Relaxed surfaces of Na5AsS4Br2 (Amm2)

Miller indices refer to the conventional cell with roughly a = 8.4 Å, b = 11.2 Å, c = 6.9 Å. A slab's termination, or an adsorbate's site, needn't be the most stable one. Unless it was free, the lattice is the bulk crystal's, which may come from another functional.

A (120) slab (6 As, 12 Br, 30 Na and 24 S atoms), relaxed in r2SCAN+rVV10 with the first 26 atoms held:
72
Lattice="10.4911 0 0 4.4758 12.9534 0 0 0 28.2686" pbc="T T F"
Na 8.899 4.088 11.893
Na 11.137 10.565 11.893
Na 5.015 1.972 12.432
Na 7.253 8.449 12.432
S 3.086 3.946 12.666
S 5.324 10.423 12.666
S 10.453 2.265 13.201
S 12.691 8.742 13.201
Na 5.523 5.421 13.451
Na 7.761 11.898 13.451
Br 8.456 6.194 13.639
Br 10.694 12.671 13.639
As 1.778 3.011 14.134
As 4.016 9.488 14.134
Br 6.744 3.161 14.629
Br 8.982 9.637 14.629
Na 8.574 0.742 14.817
Na 10.812 7.219 14.817
S 2.747 1.303 15.068
S 4.985 7.78 15.068
S 11.818 4.554 15.603
S 14.056 11.031 15.603
Na 9.082 4.192 15.837
Na 11.32 10.668 15.837
Na 5.095 1.777 16.376
Na 7.333 8.254 16.376
Na 6.018 12.925 7.009
S 8.64 12.436 7.777
S 6.945 5.949 8.008
Br 10.679 1.949 8.271
Na 8.603 3.788 8.487
Na 10.878 11.055 8.61
S 3.742 4.551 8.818
Na 4.796 1.901 9.033
S 5.637 11.095 8.967
Na 8.983 7.577 9.146
Br 12.029 8.648 9.308
As 5.646 5.228 9.567
As 7.6 11.719 9.571
Br 10.465 5.352 10.064
Br 12.356 12.687 10.25
Na 1.755 3.087 10.356
Na 4.07 9.298 10.439
S 6.603 3.452 10.489
S 8.736 10.097 10.473
S 3.003 0.449 10.973
Na 2.505 6.366 10.981
Na 4.586 12.934 11.018
S 5.312 6.802 11.06
S 9.525 1.724 17.217
Na 5.542 12.728 17.154
Na 3.373 6.146 17.296
S 11.991 8.317 17.345
S 8.99 6.439 17.736
Na 4.341 9.479 17.783
Na 1.693 3.129 17.949
Br 7.128 10.598 17.918
S 10.909 12.777 17.855
Br 4.693 3.708 18.221
As 8.289 0.657 18.657
As 10.834 7.077 18.786
Na 7.166 4.765 19.119
Br 5.422 7.219 19.129
Na 11.588 10.378 19.296
S 12.027 5.442 19.413
S 13.918 11.955 19.455
Na 7.791 8.521 19.625
Br 2.319 1.066 19.792
Na 5.081 1.414 19.833
S 7.809 2.033 20.281
S 10.304 8.315 20.48
Na 10.363 1.148 20.988

A (120) slab (3 As, 6 Br, 15 Na and 12 S atoms), relaxed in r2SCAN+rVV10 with the first 14 atoms held:
36
Lattice="6.8525 0 0 -3.4262 9.9158 0 0 0 27.7299" pbc="T T F"
Na 3.509 4.235 11.354
Na -0.075 1.255 11.893
S 2.115 8.704 12.127
S -2.129 6.3 12.662
Na 3.351 0.609 12.913
Br 1.663 3.129 13.101
As 3.426 7.773 13.596
Br 5.089 2.502 14.091
Na -0.075 5.021 14.279
S -2.129 9.247 14.529
S 2.115 6.843 15.064
Na 3.351 4.375 15.298
Na 0.082 1.395 15.837
Na -0.075 8.331 16.376
S 2.405 1.324 7.346
Na 3.168 3.811 8.026
S 1.191 8.795 8.373
Na 0.074 2.013 8.521
Br 4.651 5.915 8.762
As 3.424 0.509 9.052
Na 3.424 8.131 9.68
Br 1.065 4.422 9.807
S 4.666 2.045 10.041
Na -0.087 7.072 10.193
S -1.427 9.744 10.59
S -0.907 5.513 16.974
Na 3.338 8.016 17.184
S 1.767 3.036 17.411
Br 5.082 0.445 17.74
As 0.631 4.676 18.281
Na 4.055 4.079 18.656
S 2.053 6.163 18.966
Br -1.69 8.88 19.18
Na 0.374 1.398 19.312
S -0.425 3.979 20.073
Na -0.28 6.824 20.266

A (011) slab (4 As, 8 Br, 20 Na and 16 S atoms), relaxed in r2SCAN+rVV10 with the first 16 atoms held:
48
Lattice="6.3168 0 0 0 16.7524 0 0 0 26.3338" pbc="T T F"
S 1.821 2.444 11.103
S 1.821 5.932 11.103
S 1.821 10.82 11.103
S 1.821 14.309 11.103
Na 4.656 2.229 11.716
Na 4.656 6.147 11.716
Na 4.656 10.605 11.716
Na 4.656 14.523 11.716
Br 5.614 0 13.167
Br 5.614 8.376 13.167
S 5.582 4.188 13.725
S 5.582 12.564 13.725
Na 1.212 2.229 13.94
Na 1.212 6.147 13.94
Na 1.212 10.605 13.94
Na 1.212 14.523 13.94
Br 1.85 0 7.111
S 1.807 4.216 7.959
S 1.807 12.537 7.959
Na 3.488 2.021 8.17
Na 3.488 14.731 8.17
Na 3.782 5.92 8.462
Na 3.782 10.833 8.462
Br 4.612 8.376 9.365
Br 4.633 0 9.744
Na 1.115 0 9.795
S 5.265 4.15 9.903
S 5.265 12.602 9.903
As 1.125 4.176 9.994
As 1.125 12.576 9.994
Na 0.856 8.376 10.502
Br 2.291 8.376 15.221
S 2.66 4.282 15.623
S 2.66 12.47 15.623
Br 2.034 0 15.847
Na 4.863 0 15.776
As 4.849 4.199 15.779
As 4.849 12.554 15.779
Na 4.915 8.376 16.166
S 5.377 2.408 16.892
S 5.629 5.858 16.879
S 5.629 10.894 16.879
S 5.377 14.344 16.892
Na 1.854 2.41 17.364
Na 2.229 6.406 17.402
Na 2.229 10.347 17.402
Na 1.854 14.343 17.364
Br 3.362 8.376 18.916

A (010) slab (2 As, 4 Br, 10 Na and 8 S atoms), relaxed in r2SCAN+rVV10 with the first 8 atoms held:
24
Lattice="6.8525 0 0 0 8.3762 0 0 0 24.2618" pbc="T T F"
S 5.541 4.188 11.216
Br 5.089 0 11.545
Na 3.351 2.229 11.527
Na 3.351 6.147 11.527
Br 1.663 0 12.717
Na 6.777 2.229 12.734
Na 6.777 6.147 12.734
S 2.115 4.188 13.046
Br 4.634 0 7.307
S 5.68 4.188 7.654
Na 3.586 2.395 7.937
Na 3.586 5.981 7.937
Na 6.701 0 9.222
S 1.289 2.419 9.544
As 0 4.188 9.456
S 1.289 5.957 9.544
S 4.715 2.419 14.718
S 4.715 5.957 14.718
As 3.426 4.188 14.806
Na 3.275 0 15.039
Na 0.16 2.395 16.325
Na 0.16 5.981 16.325
S 2.254 4.188 16.608
Br 1.208 0 16.955

A (111) slab (3 As, 6 Br, 15 Na and 12 S atoms), relaxed in r2SCAN+rVV10 with the first 15 atoms held:
36
Lattice="6.3168 0 0 2.6 10.1638 0 0 0 28.969" pbc="T T F"
Na 3.812 3.255 11.768
Na 1.161 0.342 12.07
Na 7.256 7.744 12.154
S 1.866 4.991 12.7
Na 3.812 6.484 13.987
S 1.821 1.778 14.296
S 5.262 3.923 14.254
As 1.116 3.833 14.385
Br 8.214 8.759 14.612
Na 4.656 1.254 14.679
S 1.821 4.653 16.272
Br 4.74 7.489 16.461
Na 3.812 10.158 16.512
Na 7.478 7.245 16.815
Na 4.656 4.483 16.899
S 4.839 7.881 7.963
Na 2.801 9.628 8.198
S 8.046 7.315 9.448
Br 1.476 1.668 9.495
S 4.299 4.812 9.575
As 3.88 6.917 9.642
Na 5.914 9.582 9.695
Na 7.251 4.622 9.8
S 4.532 7.863 11.542
Br 4.67 0.621 11.721
S 5.549 1.695 17.47
S 2.567 0.65 19.031
S 7.976 8.611 19.043
As 4.718 0.566 19.149
Na 4.464 8.231 19.209
Na 0.944 2.893 19.44
Br 5.034 5.499 19.702
Na 7.381 6.687 20.885
S 5.532 1.285 20.988
Na 4.314 3.573 21.653
Br 1.649 4.254 21.959

A (110) slab (4 As, 8 Br, 20 Na and 16 S atoms), relaxed in r2SCAN+rVV10 with the first 18 atoms held:
48
Lattice="6.8525 0 0 0 13.5208 0 0 0 27.4213" pbc="T T F"
Na 3.351 2.199 11.587
Na 6.777 9.127 11.799
Na 0.082 5.189 12.067
As 3.426 11.949 12.067
Na 6.777 1.252 12.335
Na 3.351 8.179 12.547
S 2.115 10.585 13.144
Br 5.089 3.566 13.348
S 4.724 13.03 13.436
S 1.298 6.703 13.985
Br 1.663 2.646 14.074
S 5.541 9.148 14.278
Na 6.777 11.554 14.875
Na 3.351 4.961 15.086
Na 3.509 1.023 15.354
As 0 7.784 15.354
Na 3.351 10.606 15.622
Na 6.777 4.013 15.834
S 5.816 3.763 7.329
S 1.248 1.026 7.523
Br 1.768 10.68 7.737
Na 3.355 2.832 8.15
As 6.846 2.381 8.617
Na 3.364 12.798 8.625
Na 0.006 5.802 8.787
Na 3.523 8.959 9.051
Na 0.121 12.411 9.255
S 5.335 1.211 9.727
S 1.249 3.521 10.027
Br 1.582 7.52 10.277
S 4.718 10.902 10.641
Br 4.995 6.791 10.693
S 2.123 13.342 11.027
S 5.549 6.391 16.394
Br 1.569 12.942 16.728
S 1.292 8.831 16.781
Br 5.008 12.213 17.145
S 4.676 2.691 17.394
S 1.909 5.002 17.695
Na 3.547 7.322 18.167
Na 0.096 10.774 18.371
Na 3.432 0.411 18.634
As 3.42 3.831 18.805
Na 6.79 6.936 18.796
Na 6.781 3.38 19.272
Br 5.194 9.053 19.684
S 4.675 5.186 19.898
S 2.39 2.449 20.092

A (031) slab (4 As, 8 Br, 20 Na and 16 S atoms), relaxed in r2SCAN+rVV10 with the first 16 atoms held:
48
Lattice="8.3762 0 0 0 11.5678 0 0 0 27.34" pbc="T T F"
Na 2.229 0.951 12.416
Na 6.147 0.951 12.416
Na 0 4.796 12.738
As 4.188 4.87 12.7
Na 2.229 8.921 12.915
Na 6.147 8.921 12.915
Br 0 10.967 13.197
S 2.444 3.716 13.295
S 5.932 3.716 13.295
S 4.188 6.832 13.643
Br 0 7.385 13.728
S 4.188 10.716 13.697
Na 2.229 6.43 15.559
Na 6.147 6.43 15.559
As 4.188 10.349 15.843
Na 0 10.275 15.881
Br 0 9.412 7.127
S 4.188 10.229 7.644
Na 2.095 8.406 8.535
Na 6.281 8.406 8.535
Na 0 11.19 9.272
As 4.188 10.98 9.634
Br 0 5.848 9.829
Na 2.085 3.684 9.886
Na 6.291 3.684 9.886
S 4.188 1.569 10.073
S 4.188 5.267 10.589
S 2.364 10.249 10.602
S 6.013 10.249 10.602
Br 0 2.071 10.724
Na 2.482 2.767 16.058
Na 5.894 2.767 16.058
S 2.444 9.226 16.51
S 5.932 9.226 16.51
S 4.188 4.844 16.728
Br 0 1.511 16.757
S 4.188 0.673 16.938
Br 0 6.356 17.505
Na 1.987 0.251 18.516
Na 6.389 0.251 18.516
As 4.188 4.314 18.863
Na 2.109 7.751 18.909
Na 6.267 7.751 18.909
Na 0 4.031 18.973
S 2.457 3.073 19.231
S 5.92 3.073 19.231
Br 0 9.904 19.492
S 4.188 6.17 19.991
